Relaxed structures: Fm-3m TaN(100) on P63/mmc Mg(10-11)

8 cells of TaN(100) on 4 of Mg(10-11), with [01-1] along [2-1-1-3]; the film is strained by −1.1% and −2.7% in the plane and +1.2% along its normal. The learned potential PET-MAD placed the film on the substrate, for up to three pairs of terminations. DFT then relaxed up to 6 Å on each side of the interface, with the rest of the substrate held and the rest of the film rigid, and the same atoms of each slab alone.

The interface (40 Mg, 48 N and 48 Ta atoms), relaxed in r2SCAN+rVV10:
136
Lattice="1.5709 5.9012 0 -10.9962 5.9012 0 0 0 38.4" pbc="T T F"
Mg 0.004 1.499 7.375
Mg -7.851 7.4 7.375
Mg -4.709 7.4 7.375
Mg -1.567 7.4 7.375
Mg -6.28 4.687 7.72
Mg -3.138 4.687 7.72
Mg 0.004 4.687 7.72
Mg -7.851 10.588 7.72
Mg -4.709 2.832 9.757
Mg -1.567 2.832 9.757
Mg -9.421 8.733 9.757
Mg -6.28 8.733 9.757
Mg 0.001 0.087 10.178
Mg -7.853 5.988 10.178
Mg -4.711 5.988 10.178
Mg -1.57 5.988 10.178
Mg -6.284 4.136 12.185
Mg -3.142 4.136 12.185
Mg 0 4.136 12.185
Mg -7.854 10.037 12.185
Mg -1.571 1.394 12.588
Mg -9.425 7.295 12.588
Mg -6.284 7.295 12.588
Mg -3.142 7.295 12.588
Mg -4.801 5.51 14.615
Mg -7.967 5.216 14.784
Mg -1.66 5.754 14.827
Mg -9.501 11.358 14.781
Mg -4.531 8.589 14.917
Mg 0.17 2.689 15.018
Mg -2.944 2.969 15.014
Mg -7.697 8.294 15.06
Mg -1.544 1.337 17.267
Mg -6.442 6.13 17.347
Mg -9.462 6.706 17.314
Mg -0.775 4.327 17.427
Mg -3.673 5.003 17.418
Mg -8.82 9.725 17.444
Mg -3 7.983 17.467
Mg -5.862 9.12 17.515
N -1.53 1.486 19.467
N -9.538 6.705 19.532
N -0.725 4.423 19.628
N -3.592 5.196 19.639
N -6.689 5.906 19.603
N -8.837 9.586 19.638
N -2.952 8.11 19.66
N -5.785 8.935 19.703
Ta 0.293 2.541 19.793
Ta -2.623 3.288 19.809
Ta -5.485 4.162 19.82
Ta -8.553 4.858 19.826
Ta 1.147 5.585 19.8
Ta -1.757 6.295 19.816
Ta -4.812 6.974 19.841
Ta -7.647 7.791 19.841
Ta -1.511 1.51 21.812
Ta -0.74 4.45 21.842
Ta -9.619 6.618 21.822
Ta -2.827 8.199 21.848
Ta -3.726 5.167 21.858
Ta -6.572 5.946 21.858
Ta -5.911 8.826 21.871
Ta -8.738 9.619 21.85
N 0.371 2.617 22.143
N -1.834 6.298 22.147
N -2.562 3.372 22.197
N -5.599 4.047 22.172
N -8.445 4.83 22.179
N 1.105 5.535 22.183
N -4.699 7.068 22.158
N -7.762 7.719 22.179
N -1.51 1.501 24.084
N -0.732 4.446 24.119
N -3.69 5.177 24.146
N -6.568 5.95 24.133
N -9.611 6.635 24.089
N -2.855 8.161 24.116
N -8.76 9.622 24.145
N -5.895 8.849 24.152
Ta 0.362 2.6 24.432
Ta -2.576 3.346 24.442
Ta -5.584 4.053 24.431
Ta -8.448 4.849 24.43
Ta 1.114 5.548 24.436
Ta -1.808 6.303 24.432
Ta -4.7 7.071 24.434
Ta -7.765 7.722 24.436
Ta -1.524 1.491 26.425
Ta -0.739 4.442 26.425
Ta -3.684 5.179 26.425
Ta -6.63 5.917 26.425
Ta -9.575 6.655 26.425
Ta -2.899 8.13 26.425
Ta -5.845 8.867 26.425
Ta -8.79 9.605 26.425
N 0.337 2.596 26.69
N -2.609 3.333 26.69
N -5.554 4.071 26.69
N -8.499 4.809 26.69
N 1.122 5.546 26.69
N -1.823 6.284 26.69
N -4.769 7.021 26.69
N -7.714 7.759 26.69
N -1.494 1.514 28.675
N -0.708 4.464 28.675
N -3.654 5.202 28.675
N -6.599 5.939 28.675
N -9.544 6.677 28.675
N -2.868 8.152 28.675
N -5.814 8.89 28.675
N -8.759 9.628 28.675
Ta 0.371 2.618 28.944
Ta -2.575 3.356 28.944
Ta -5.52 4.093 28.944
Ta -8.465 4.831 28.944
Ta 1.156 5.569 28.944
Ta -1.789 6.306 28.944
Ta -4.734 7.044 28.944
Ta -7.68 7.782 28.944
Ta -1.52 1.485 30.88
Ta -0.735 4.436 30.88
Ta -3.68 5.174 30.88
Ta -6.626 5.911 30.88
Ta -9.571 6.649 30.88
Ta -2.895 8.124 30.88
Ta -5.84 8.862 30.88
Ta -8.786 9.6 30.88
N 0.347 2.594 31.258
N -2.599 3.331 31.258
N -5.544 4.069 31.258
N -8.49 4.807 31.258
N 1.132 5.544 31.258
N -1.813 6.282 31.258
N -4.759 7.02 31.258
N -7.704 7.757 31.258

The strained slab of Fm-3m TaN(100) alone (48 N and 48 Ta atoms), relaxed in r2SCAN+rVV10:
96
Lattice="1.5709 5.9012 0 -10.9962 5.9012 0 0 0 25.6" pbc="T T F"
N -1.491 1.479 6.912
N -0.704 4.429 6.942
N -3.639 5.165 6.96
N -6.612 5.892 6.997
N -9.53 6.662 6.981
N -2.876 8.097 6.982
N -5.794 8.867 7
N -8.766 9.595 6.961
Ta 0.36 2.594 7.347
Ta -1.768 6.264 7.347
Ta -2.571 3.306 7.357
Ta -5.494 4.054 7.38
Ta -8.481 4.805 7.38
Ta 1.162 5.553 7.357
Ta -4.747 6.986 7.384
Ta -7.659 7.772 7.384
Ta -1.494 1.479 9.282
Ta -0.708 4.429 9.265
Ta -3.699 5.157 9.309
Ta -6.519 5.959 9.324
Ta -9.608 6.577 9.293
Ta -2.802 8.182 9.293
Ta -5.892 8.801 9.325
Ta -8.712 9.602 9.308
N 0.396 2.584 9.509
N -5.586 4.04 9.542
N -8.397 4.819 9.542
N -1.812 6.274 9.51
N -2.534 3.353 9.557
N 1.119 5.507 9.557
N -4.651 7.064 9.56
N -7.76 7.696 9.56
N -1.49 1.48 11.523
N -0.706 4.433 11.488
N -3.689 5.162 11.547
N -6.514 5.937 11.549
N -9.619 6.61 11.519
N -2.79 8.155 11.519
N -8.716 9.6 11.545
N -5.894 8.826 11.551
Ta 0.387 2.598 11.842
Ta -5.575 4.017 11.834
Ta -8.403 4.846 11.834
Ta -1.797 6.269 11.842
Ta -4.651 7.087 11.841
Ta -7.756 7.674 11.841
Ta -2.527 3.361 11.854
Ta 1.119 5.499 11.854
Ta -1.506 1.472 13.808
Ta -0.721 4.423 13.808
Ta -3.667 5.16 13.808
Ta -6.612 5.898 13.808
Ta -9.557 6.636 13.808
Ta -2.881 8.111 13.808
Ta -5.827 8.849 13.808
Ta -8.772 9.586 13.808
N 0.355 2.577 14.073
N -2.591 3.314 14.073
N -5.536 4.052 14.073
N -8.482 4.79 14.073
N 1.14 5.527 14.073
N -1.805 6.265 14.073
N -4.751 7.003 14.073
N -7.696 7.74 14.073
N -1.476 1.495 16.058
N -0.69 4.445 16.058
N -3.636 5.183 16.058
N -6.581 5.921 16.058
N -9.526 6.658 16.058
N -2.85 8.134 16.058
N -5.795 8.871 16.058
N -8.741 9.609 16.058
Ta 0.389 2.599 16.327
Ta -2.557 3.337 16.327
Ta -5.502 4.074 16.327
Ta -8.447 4.812 16.327
Ta 1.174 5.55 16.327
Ta -1.771 6.287 16.327
Ta -4.716 7.025 16.327
Ta -7.662 7.763 16.327
Ta -1.502 1.466 18.263
Ta -0.717 4.417 18.263
Ta -3.662 5.155 18.263
Ta -6.608 5.892 18.263
Ta -9.553 6.63 18.263
Ta -2.877 8.105 18.263
Ta -5.822 8.843 18.263
Ta -8.768 9.581 18.263
N 0.365 2.575 18.641
N -2.581 3.312 18.641
N -5.526 4.05 18.641
N -8.472 4.788 18.641
N 1.15 5.525 18.641
N -1.795 6.263 18.641
N -4.741 7.001 18.641
N -7.686 7.738 18.641
